Relaxed structures from a DFT study of Sc on Cu's site at the 1/2⟨110⟩ edge dislocation in Cu (Fm-3m)

They can include metastable forms and reference structures, such as a clean host or a free molecule. Learned potentials proposed many of the starting structures, and made any amorphous part.

The defect in the dipole's cell (Cu743Sc), relaxed in PBEsol with the first 502 atoms held:
744
Lattice="39.2928 0 0 0.0652 24.6673 2.1821 0 0 8.7284" pbc="T T T"
Cu 12.999 1.242 0.629
Cu 15.63 1.194 0.639
Cu 18.799 7.198 0.646
Cu 26.096 0.787 0.714
Cu 28.706 0.751 0.716
Cu 31.32 0.75 0.717
Cu 33.928 0.782 0.716
Cu 23.487 0.863 0.704
Cu 36.534 0.855 0.705
Cu 20.872 0.974 0.684
Cu 39.145 0.963 0.687
Cu 18.251 1.096 0.66
Cu 4.413 7.314 0.707
Cu 16.393 7.328 0.745
Cu 6.801 7.376 0.841
Cu 14.007 7.36 0.882
Cu 9.194 7.347 0.952
Cu 11.606 7.337 0.968
Cu 11.69 3.262 1.247
Cu 1.09 3.043 1.344
Cu 19.637 3.057 1.338
Cu 3.714 3.163 1.313
Cu 6.355 3.248 1.277
Cu 14.358 3.248 1.267
Cu 17.007 3.177 1.303
Cu 9.016 3.266 1.251
Cu 25.071 9.005 1.345
Cu 27.552 8.967 1.328
Cu 30.038 8.955 1.322
Cu 32.524 8.962 1.328
Cu 35.009 8.998 1.342
Cu 27.433 2.8 1.384
Cu 30.016 2.782 1.385
Cu 32.599 2.797 1.386
Cu 35.184 2.846 1.381
Cu 22.25 2.94 1.364
Cu 24.846 2.852 1.379
Cu 37.776 2.931 1.367
Cu 22.6 9.085 1.366
Cu 37.483 9.075 1.36
Cu 0.648 9.191 1.385
Cu 20.147 9.207 1.397
Cu 17.708 9.346 1.448
Cu 25.18 15.216 1.362
Cu 34.923 15.206 1.37
Cu 22.742 15.31 1.433
Cu 15.269 9.433 1.52
Cu 20.303 15.45 1.482
Cu 17.848 15.568 1.511
Cu 12.832 9.444 1.587
Cu 10.356 5.27 1.825
Cu 13.034 5.269 1.841
Cu 4.961 5.233 1.935
Cu 15.742 5.24 1.909
Cu 7.671 5.276 1.856
Cu 28.846 17.306 1.912
Cu 31.258 17.299 1.918
Cu 21.044 5.02 2.031
Cu 38.989 5.01 2.039
Cu 2.3 5.124 2.001
Cu 18.425 5.138 1.986
Cu 26.448 17.282 2.005
Cu 33.654 17.268 2.021
Cu 28.745 4.833 2.072
Cu 31.298 4.831 2.073
Cu 23.625 4.925 2.056
Cu 26.189 4.862 2.068
Cu 33.853 4.858 2.071
Cu 36.414 4.918 2.061
Cu 28.811 11.034 2.053
Cu 31.277 11.031 2.054
Cu 33.744 11.046 2.075
Cu 23.883 11.112 2.106
Cu 26.346 11.054 2.075
Cu 36.209 11.102 2.103
Cu 21.429 11.22 2.137
Cu 24.061 17.325 2.143
Cu 18.982 11.357 2.171
Cu 16.533 11.468 2.212
Cu 21.652 17.459 2.234
Cu 27.432 23.404 2.246
Cu 30.076 23.39 2.249
Cu 32.718 23.4 2.246
Cu 24.803 23.457 2.235
Cu 35.344 23.451 2.234
Cu 22.181 23.559 2.213
Cu 19.561 23.681 2.189
Cu 16.947 23.789 2.17
Cu 19.193 17.585 2.266
Cu 14.316 1.224 2.814
Cu 16.941 1.15 2.831
Cu 24.998 6.94 2.784
Cu 27.512 6.899 2.781
Cu 30.03 6.886 2.78
Cu 32.547 6.896 2.782
Cu 35.064 6.934 2.784
Cu 22.495 7.017 2.787
Cu 37.572 7.008 2.784
Cu 0.765 7.115 2.794
Cu 20.02 7.13 2.805
Cu 3.209 7.248 2.841
Cu 25.143 13.148 2.826
Cu 27.597 13.119 2.782
Cu 30.048 13.114 2.764
Cu 32.5 13.112 2.784
Cu 34.956 13.138 2.828
Cu 30.013 0.746 2.898
Cu 24.791 0.82 2.893
Cu 27.4 0.765 2.898
Cu 32.625 0.761 2.899
Cu 35.231 0.814 2.894
Cu 22.18 0.915 2.877
Cu 37.838 0.906 2.879
Cu 19.562 1.036 2.854
Cu 17.591 7.269 2.869
Cu 22.69 13.235 2.871
Cu 20.244 13.369 2.907
Cu 17.794 13.494 2.938
Cu 5.608 7.36 2.953
Cu 15.2 7.36 2.996
Cu 20.692 19.578 3.042
Cu 18.099 19.684 3.009
Cu 12.81 7.347 3.118
Cu 7.995 7.365 3.088
Cu 23.334 19.458 3.099
Cu 10.399 7.336 3.155
Cu 26.039 19.384 3.182
Cu 28.735 19.375 3.229
Cu 31.409 19.37 3.226
Cu 34.108 19.375 3.173
Cu 7.683 3.263 3.444
Cu 10.353 3.264 3.428
Cu 13.026 3.259 3.437
Cu 20.946 2.996 3.534
Cu 39.077 2.984 3.539
Cu 2.4 3.104 3.512
Cu 18.324 3.12 3.504
Cu 5.032 3.214 3.477
Cu 15.685 3.222 3.467
Cu 23.833 9.04 3.537
Cu 26.311 8.982 3.518
Cu 28.795 8.958 3.506
Cu 31.281 8.956 3.506
Cu 33.767 8.975 3.517
Cu 36.248 9.031 3.533
Cu 26.4 15.2 3.506
Cu 28.835 15.202 3.456
Cu 31.267 15.197 3.458
Cu 33.703 15.189 3.514
Cu 26.14 2.821 3.565
Cu 28.725 2.787 3.567
Cu 31.308 2.786 3.568
Cu 33.891 2.817 3.567
Cu 23.549 2.892 3.555
Cu 36.479 2.884 3.558
Cu 21.371 9.142 3.562
Cu 38.715 9.129 3.553
Cu 18.926 9.278 3.602
Cu 36.143 15.245 3.589
Cu 23.96 15.253 3.582
Cu 21.523 15.38 3.643
Cu 14.05 9.445 3.74
Cu 16.489 9.4 3.664
Cu 19.077 15.513 3.68
Cu 16.613 15.611 3.704
Cu 22.108 21.536 3.732
Cu 19.487 21.659 3.703
Cu 16.885 21.76 3.683
Cu 24.745 21.429 3.769
Cu 27.402 21.386 3.801
Cu 30.075 21.38 3.811
Cu 32.746 21.379 3.798
Cu 35.399 21.422 3.766
Cu 9.018 5.274 4.016
Cu 11.693 5.269 4.009
Cu 17.093 5.196 4.133
Cu 6.315 5.265 4.074
Cu 14.385 5.262 4.051
Cu 27.644 17.294 4.13
Cu 30.053 17.308 4.084
Cu 32.459 17.282 4.141
Cu 24.909 4.889 4.246
Cu 35.132 4.884 4.25
Cu 22.338 4.968 4.228
Cu 37.699 4.961 4.234
Cu 0.993 5.065 4.204
Cu 19.741 5.077 4.194
Cu 3.622 5.183 4.154
Cu 27.579 11.041 4.244
Cu 30.044 11.031 4.232
Cu 32.511 11.035 4.245
Cu 27.468 4.844 4.253
Cu 30.021 4.828 4.255
Cu 32.575 4.841 4.255
Cu 25.114 11.077 4.273
Cu 34.978 11.068 4.271
Cu 37.438 11.149 4.3
Cu 22.654 11.16 4.304
Cu 20.205 11.288 4.336
Cu 25.255 17.287 4.257
Cu 34.846 17.277 4.274
Cu 15.642 23.831 4.346
Cu 17.758 11.419 4.373
Cu 15.305 11.501 4.418
Cu 22.862 17.388 4.38
Cu 20.428 17.526 4.438
Cu 26.115 23.425 4.424
Cu 28.753 23.394 4.43
Cu 31.399 23.391 4.43
Cu 34.033 23.419 4.424
Cu 23.492 23.503 4.407
Cu 36.653 23.495 4.406
Cu 20.87 23.62 4.383
Cu 18.253 23.739 4.361
Cu 17.949 17.636 4.453
Cu 20.872 0.974 5.048
Cu 18.251 1.096 5.024
Cu 12.999 1.242 4.993
Cu 15.63 1.194 5.003
Cu 26.254 6.915 4.964
Cu 28.771 6.889 4.962
Cu 31.288 6.888 4.963
Cu 33.806 6.911 4.966
Cu 23.744 6.974 4.967
Cu 36.32 6.966 4.966
Cu 21.253 7.069 4.975
Cu 38.819 7.058 4.969
Cu 1.993 7.179 4.992
Cu 18.799 7.198 5.011
Cu 26.37 13.128 4.984
Cu 28.823 13.116 4.951
Cu 31.274 13.112 4.952
Cu 33.728 13.119 4.987
Cu 23.916 13.183 5.031
Cu 36.183 13.174 5.033
Cu 26.096 0.787 5.079
Cu 28.706 0.751 5.08
Cu 31.32 0.75 5.081
Cu 33.928 0.782 5.08
Cu 23.487 0.863 5.068
Cu 36.534 0.855 5.07
Cu 39.145 0.963 5.051
Cu 4.413 7.314 5.071
Cu 16.393 7.328 5.109
Cu 21.467 13.3 5.072
Cu 19.02 13.436 5.105
Cu 16.565 13.54 5.136
Cu 6.801 7.376 5.206
Cu 14.007 7.36 5.246
Cu 22.005 19.517 5.248
Cu 19.391 19.634 5.205
Cu 16.812 19.727 5.182
Cu 9.194 7.347 5.316
Cu 11.606 7.337 5.332
Cu 24.681 19.411 5.322
Cu 35.464 19.403 5.313
Cu 27.392 19.376 5.395
Cu 30.071 19.374 5.415
Cu 32.754 19.367 5.389
Cu 6.355 3.248 5.641
Cu 14.358 3.248 5.632
Cu 9.016 3.266 5.615
Cu 11.69 3.262 5.612
Cu 30.051 15.202 5.632
Cu 27.433 2.8 5.749
Cu 35.184 2.846 5.746
Cu 22.25 2.94 5.728
Cu 24.846 2.852 5.743
Cu 37.776 2.931 5.731
Cu 1.09 3.043 5.708
Cu 19.637 3.057 5.702
Cu 3.714 3.163 5.677
Cu 17.007 3.177 5.668
Cu 25.071 9.005 5.709
Cu 27.552 8.967 5.693
Cu 30.038 8.955 5.686
Cu 32.524 8.962 5.692
Cu 35.009 8.998 5.707
Cu 22.6 9.085 5.73
Cu 37.483 9.075 5.724
Cu 25.18 15.216 5.727
Cu 27.619 15.199 5.657
Cu 32.484 15.189 5.662
Cu 34.923 15.206 5.734
Cu 30.016 2.782 5.75
Cu 32.599 2.797 5.75
Cu 0.648 9.191 5.75
Cu 20.147 9.207 5.761
Cu 17.708 9.346 5.812
Cu 22.742 15.31 5.798
Cu 20.303 15.45 5.846
Cu 15.269 9.433 5.884
Cu 17.848 15.568 5.875
Cu 23.424 21.477 5.933
Cu 20.795 21.598 5.898
Cu 18.184 21.713 5.874
Cu 12.832 9.444 5.951
Cu 26.071 21.399 5.969
Cu 28.737 21.382 5.991
Cu 31.411 21.378 5.99
Cu 34.075 21.391 5.966
Cu 7.671 5.276 6.22
Cu 10.356 5.27 6.189
Cu 13.034 5.268 6.205
Cu 18.425 5.138 6.35
Cu 4.961 5.233 6.299
Cu 15.742 5.24 6.273
Cu 28.846 17.306 6.276
Cu 31.258 17.299 6.282
Cu 28.745 4.833 6.436
Cu 31.298 4.831 6.437
Cu 23.625 4.925 6.421
Cu 26.189 4.862 6.432
Cu 33.853 4.858 6.435
Cu 36.414 4.918 6.425
Cu 21.044 5.02 6.395
Cu 38.989 5.01 6.403
Cu 2.3 5.124 6.365
Cu 28.811 11.034 6.417
Cu 31.277 11.031 6.418
Cu 33.744 11.046 6.439
Cu 26.346 11.054 6.439
Cu 26.448 17.282 6.369
Cu 33.654 17.268 6.385
Cu 23.883 11.112 6.471
Cu 36.209 11.102 6.468
Cu 21.429 11.22 6.501
Cu 18.982 11.357 6.535
Cu 24.061 17.325 6.507
Cu 16.947 23.789 6.534
Cu 16.533 11.468 6.577
Cu 21.652 17.459 6.599
Cu 19.193 17.585 6.631
Cu 27.432 23.404 6.61
Cu 30.076 23.39 6.613
Cu 32.718 23.4 6.61
Cu 24.803 23.457 6.599
Cu 35.344 23.451 6.598
Cu 22.181 23.559 6.577
Cu 19.561 23.681 6.553
Cu 24.998 6.94 7.148
Cu 27.512 6.899 7.145
Cu 30.03 6.886 7.144
Cu 32.547 6.896 7.146
Cu 35.064 6.934 7.148
Cu 37.572 7.008 7.148
Cu 27.597 13.119 7.146
Cu 30.049 13.114 7.128
Cu 32.5 13.112 7.148
Cu 22.18 0.915 7.241
Cu 37.838 0.906 7.243
Cu 19.562 1.036 7.218
Cu 14.316 1.224 7.178
Cu 16.941 1.15 7.195
Cu 22.495 7.017 7.151
Cu 0.765 7.115 7.157
Cu 20.02 7.13 7.168
Cu 3.209 7.248 7.204
Cu 17.591 7.269 7.233
Cu 25.143 13.148 7.19
Cu 34.956 13.138 7.192
Cu 22.69 13.235 7.235
Cu 30.013 0.746 7.262
Cu 24.791 0.82 7.256
Cu 27.4 0.765 7.262
Cu 32.625 0.761 7.263
Cu 35.231 0.814 7.258
Cu 5.608 7.36 7.316
Cu 20.244 13.369 7.271
Cu 17.794 13.494 7.303
Cu 15.2 7.36 7.36
Cu 20.692 19.578 7.406
Cu 18.099 19.684 7.374
Cu 10.399 7.336 7.519
Cu 12.809 7.347 7.482
Cu 7.995 7.365 7.452
Cu 26.039 19.384 7.546
Cu 34.108 19.375 7.537
Cu 23.334 19.458 7.463
Cu 28.735 19.375 7.593
Cu 31.409 19.37 7.59
Cu 5.032 3.214 7.841
Cu 15.685 3.222 7.83
Cu 7.683 3.263 7.808
Cu 10.353 3.264 7.792
Cu 13.026 3.259 7.801
Cu 28.835 15.202 7.82
Cu 31.267 15.197 7.823
Cu 26.14 2.821 7.929
Cu 28.725 2.787 7.931
Cu 31.308 2.786 7.932
Cu 33.891 2.817 7.931
Cu 23.549 2.892 7.919
Cu 36.479 2.884 7.921
Cu 20.946 2.996 7.898
Cu 39.077 2.984 7.902
Cu 2.4 3.104 7.875
Cu 18.324 3.12 7.868
Cu 23.833 9.04 7.901
Cu 26.311 8.982 7.882
Cu 28.795 8.958 7.869
Cu 31.281 8.956 7.869
Cu 33.767 8.975 7.881
Cu 36.248 9.031 7.896
Cu 21.371 9.142 7.926
Cu 38.715 9.129 7.917
Cu 26.4 15.2 7.871
Cu 33.703 15.189 7.878
Cu 23.96 15.253 7.947
Cu 18.926 9.278 7.965
Cu 16.489 9.4 8.028
Cu 36.143 15.245 7.954
Cu 21.523 15.379 8.007
Cu 19.077 15.513 8.045
Cu 16.885 21.76 8.048
Cu 14.05 9.445 8.104
Cu 16.613 15.611 8.069
Cu 24.745 21.429 8.134
Cu 35.399 21.422 8.13
Cu 22.108 21.536 8.097
Cu 19.487 21.659 8.067
Cu 27.402 21.386 8.165
Cu 30.075 21.38 8.176
Cu 32.746 21.379 8.162
Cu 6.315 5.265 8.438
Cu 9.018 5.274 8.38
Cu 11.693 5.269 8.373
Cu 14.385 5.262 8.414
Cu 30.053 17.308 8.448
Cu 3.622 5.183 8.518
Cu 17.093 5.196 8.497
Cu 27.644 17.294 8.494
Cu 32.459 17.282 8.506
Cu 27.468 4.844 8.616
Cu 30.021 4.828 8.618
Cu 32.575 4.841 8.619
Cu 24.909 4.889 8.609
Cu 35.132 4.884 8.613
Cu 22.338 4.968 8.592
Cu 37.699 4.961 8.597
Cu 0.993 5.065 8.568
Cu 19.741 5.077 8.558
Cu 27.579 11.041 8.608
Cu 30.044 11.031 8.596
Cu 32.511 11.035 8.608
Cu 25.114 11.077 8.637
Cu 34.978 11.068 8.635
Cu 25.255 17.287 8.622
Cu 34.846 17.277 8.638
Cu 37.438 11.149 8.663
Cu 22.654 11.16 8.668
Cu 20.205 11.288 8.699
Cu 17.758 11.419 8.737
Cu 22.862 17.388 8.744
Cu 20.87 23.62 8.748
Cu 18.253 23.739 8.725
Cu 15.642 23.831 8.711
Cu 15.305 11.501 8.782
Cu 20.428 17.526 8.803
Cu 17.949 17.636 8.818
Cu 26.115 23.425 8.789
Cu 28.753 23.394 8.795
Cu 31.399 23.391 8.795
Cu 34.033 23.419 8.789
Cu 23.492 23.503 8.771
Cu 36.653 23.495 8.771
Cu 26.254 6.915 9.328
Cu 28.771 6.889 9.326
Cu 31.288 6.888 9.327
Cu 33.806 6.911 9.329
Cu 23.744 6.974 9.331
Cu 36.32 6.966 9.33
Cu 21.253 7.069 9.338
Cu 38.819 7.058 9.332
Cu 26.37 13.128 9.349
Cu 28.823 13.116 9.315
Cu 31.274 13.112 9.317
Cu 1.993 7.179 9.356
Cu 33.728 13.119 9.352
Cu 23.916 13.183 9.396
Cu 36.183 13.174 9.398
Cu 21.467 13.3 9.436
Cu 19.02 13.436 9.47
Cu 16.565 13.54 9.501
Cu 16.812 19.727 9.546
Cu 22.005 19.517 9.613
Cu 19.391 19.634 9.57
Cu 24.681 19.411 9.687
Cu 35.464 19.403 9.677
Cu 27.392 19.376 9.76
Cu 30.071 19.374 9.78
Cu 32.754 19.367 9.753
Cu 27.619 15.199 10.022
Cu 30.051 15.202 9.997
Cu 32.484 15.189 10.027
Cu 18.184 21.713 10.239
Cu 26.071 21.399 10.334
Cu 34.075 21.391 10.331
Cu 23.424 21.477 10.297
Cu 20.795 21.598 10.263
Cu 28.737 21.382 10.356
Cu 31.411 21.378 10.355
Cu 5.088 1.187 0.639
Cu 7.713 1.243 0.626
Cu 10.354 1.256 0.625
Cu 2.469 1.084 0.663
Cu 3.088 9.327 1.432
Cu 37.358 15.302 1.439
Cu 5.526 9.428 1.502
Cu 0.502 15.438 1.484
Cu 2.958 15.558 1.512
Cu 15.379 15.642 1.531
Cu 12.9 15.677 1.544
Cu 10.4 9.44 1.609
Cu 7.967 9.45 1.576
Cu 5.434 15.632 1.556
Cu 7.926 15.672 1.571
Cu 10.415 15.687 1.551
Cu 38.663 11.207 2.131
Cu 6.505 23.869 2.142
Cu 1.817 11.341 2.164
Cu 4.265 11.456 2.208
Cu 36.037 17.319 2.159
Cu 38.445 17.451 2.245
Cu 37.96 23.552 2.214
Cu 1.283 23.671 2.192
Cu 3.898 23.782 2.165
Cu 9.115 23.896 2.152
Cu 11.731 23.896 2.161
Cu 14.341 23.864 2.162
Cu 6.721 11.504 2.265
Cu 9.176 11.527 2.291
Cu 11.627 11.527 2.29
Cu 14.079 11.517 2.259
Cu 1.607 17.576 2.273
Cu 4.075 17.668 2.278
Cu 6.637 17.728 2.276
Cu 14.199 17.732 2.276
Cu 16.703 17.677 2.273
Cu 9.205 17.755 2.279
Cu 11.691 17.756 2.279
Cu 3.779 1.14 2.832
Cu 6.399 1.225 2.811
Cu 9.032 1.254 2.806
Cu 11.678 1.251 2.808
Cu 1.16 1.023 2.857
Cu 37.406 13.225 2.871
Cu 0.556 13.355 2.904
Cu 3.005 13.48 2.937
Cu 5.469 13.563 2.981
Cu 7.938 13.601 3.008
Cu 10.409 13.607 3.008
Cu 12.874 13.601 2.994
Cu 15.336 13.57 2.969
Cu 0.138 19.569 3.042
Cu 2.728 19.676 3.012
Cu 5.302 19.759 2.964
Cu 7.869 19.806 2.96
Cu 10.428 19.818 2.99
Cu 12.98 19.805 2.991
Cu 15.534 19.761 2.994
Cu 36.802 19.451 3.092
Cu 1.868 9.255 3.586
Cu 4.307 9.384 3.647
Cu 38.574 15.369 3.646
Cu 6.544 21.852 3.635
Cu 6.747 9.441 3.726
Cu 1.721 15.499 3.681
Cu 4.183 15.593 3.705
Cu 6.679 15.666 3.749
Cu 9.182 15.675 3.734
Cu 11.665 15.681 3.731
Cu 14.142 15.663 3.72
Cu 38.029 21.529 3.732
Cu 1.353 21.648 3.704
Cu 3.957 21.751 3.676
Cu 14.299 21.829 3.677
Cu 9.128 21.857 3.664
Cu 11.714 21.859 3.674
Cu 9.184 9.442 3.781
Cu 11.618 9.435 3.785
Cu 0.593 11.272 4.329
Cu 5.202 23.829 4.337
Cu 7.81 23.886 4.331
Cu 10.42 23.898 4.337
Cu 13.034 23.883 4.342
Cu 3.034 11.392 4.364
Cu 5.491 11.486 4.414
Cu 37.236 17.382 4.393
Cu 0.374 17.516 4.442
Cu 5.337 17.701 4.396
Cu 7.939 17.743 4.394
Cu 39.271 23.609 4.384
Cu 2.595 23.727 4.358
Cu 7.95 11.517 4.458
Cu 10.408 11.512 4.474
Cu 12.853 11.524 4.46
Cu 2.842 17.623 4.463
Cu 12.946 17.746 4.455
Cu 15.451 17.709 4.457
Cu 10.444 17.754 4.465
Cu 2.468 1.085 5.027
Cu 5.088 1.19 5.003
Cu 7.713 1.246 4.99
Cu 10.356 1.257 4.989
Cu 38.628 13.288 5.071
Cu 1.777 13.419 5.104
Cu 4.221 13.496 5.13
Cu 6.584 19.846 5.114
Cu 6.704 13.564 5.171
Cu 9.189 13.572 5.183
Cu 11.643 13.604 5.186
Cu 14.105 13.591 5.166
Cu 38.124 19.509 5.244
Cu 1.441 19.624 5.203
Cu 4.031 19.712 5.18
Cu 9.134 19.804 5.169
Cu 11.7 19.813 5.169
Cu 14.256 19.787 5.173
Cu 3.088 9.325 5.797
Cu 37.357 15.302 5.803
Cu 5.246 21.811 5.848
Cu 7.841 21.865 5.843
Cu 10.421 21.862 5.85
Cu 5.526 9.426 5.867
Cu 7.967 9.448 5.94
Cu 0.498 15.438 5.851
Cu 2.945 15.55 5.875
Cu 5.402 15.568 5.882
Cu 7.958 15.608 5.899
Cu 15.38 15.642 5.895
Cu 10.427 15.678 5.914
Cu 12.904 15.675 5.911
Cu 36.715 21.471 5.931
Cu 39.339 21.59 5.897
Cu 2.657 21.703 5.869
Cu 13.006 21.848 5.855
Cu 15.591 21.8 5.861
Cu 10.401 9.438 5.974
Cu 38.664 11.207 6.496
Cu 1.817 11.34 6.53
Cu 36.031 17.319 6.522
Cu 3.895 23.787 6.531
Cu 6.505 23.87 6.515
Cu 9.118 23.902 6.517
Cu 11.728 23.896 6.521
Cu 14.339 23.863 6.525
Cu 4.264 11.451 6.573
Cu 6.721 11.505 6.622
Cu 14.078 11.518 6.624
Cu 38.432 17.452 6.609
Cu 1.573 17.576 6.637
Cu 4.038 17.671 6.641
Sc 6.639 17.735 6.645
Cu 14.211 17.732 6.64
Cu 16.709 17.677 6.637
Cu 9.242 17.756 6.642
Cu 11.727 17.755 6.643
Cu 37.962 23.551 6.577
Cu 1.286 23.671 6.552
Cu 9.177 11.521 6.656
Cu 11.627 11.526 6.656
Cu 1.154 1.029 7.225
Cu 3.778 1.143 7.196
Cu 6.398 1.228 7.174
Cu 9.031 1.256 7.17
Cu 11.683 1.258 7.176
Cu 37.407 13.226 7.235
Cu 0.56 13.357 7.272
Cu 3.011 13.484 7.304
Cu 5.469 13.547 7.342
Cu 15.335 13.571 7.333
Cu 7.939 13.582 7.37
Cu 10.404 13.612 7.374
Cu 12.87 13.603 7.362
Cu 0.135 19.569 7.404
Cu 2.711 19.684 7.376
Cu 5.25 19.822 7.374
Cu 10.443 19.827 7.353
Cu 12.984 19.806 7.352
Cu 15.535 19.762 7.358
Cu 7.917 19.876 7.368
Cu 36.803 19.45 7.456
Cu 1.869 9.258 7.952
Cu 4.307 9.386 8.012
Cu 38.575 15.371 8.012
Cu 1.732 15.504 8.048
Cu 6.543 21.845 8.026
Cu 14.3 21.83 8.04
Cu 9.16 21.899 8.043
Cu 11.722 21.865 8.038
Cu 6.747 9.445 8.089
Cu 9.184 9.444 8.147
Cu 4.207 15.614 8.068
Cu 6.681 15.595 8.139
Cu 9.159 15.695 8.096
Cu 11.655 15.686 8.098
Cu 14.14 15.664 8.086
Cu 38.028 21.529 8.096
Cu 1.345 21.654 8.068
Cu 3.922 21.789 8.054
Cu 11.616 9.44 8.151
Cu 0.596 11.274 8.694
Cu 3.041 11.405 8.732
Cu 39.268 23.612 8.749
Cu 2.579 23.745 8.73
Cu 5.2 23.832 8.703
Cu 7.81 23.889 8.697
Cu 10.435 23.917 8.709
Cu 13.037 23.885 8.707
Cu 5.492 11.49 8.781
Cu 7.949 11.521 8.826
Cu 10.4 11.529 8.843
Cu 12.851 11.525 8.825
Cu 37.236 17.383 8.757
Cu 0.373 17.518 8.814
Cu 2.84 17.631 8.818
Cu 12.947 17.748 8.828
Cu 15.451 17.709 8.82
Cu 10.446 17.763 8.821
Cu 5.332 17.705 8.888
Cu 7.942 17.748 8.89
Cu 38.63 13.289 9.435
Cu 1.785 13.425 9.468
Cu 4.24 13.533 9.504
Cu 14.103 13.592 9.529
Cu 3.998 19.728 9.548
Cu 6.587 19.776 9.502
Cu 9.166 19.823 9.535
Cu 11.712 19.819 9.537
Cu 14.258 19.788 9.538
Cu 6.704 13.557 9.561
Cu 9.17 13.611 9.555
Cu 11.636 13.611 9.551
Cu 38.122 19.51 9.61
Cu 1.429 19.628 9.572
Cu 2.647 21.709 10.24
Cu 5.249 21.794 10.205
Cu 7.839 21.847 10.201
Cu 15.592 21.801 10.225
Cu 10.43 21.868 10.22
Cu 13.011 21.851 10.223
Cu 36.714 21.471 10.295
Cu 39.335 21.592 10.266
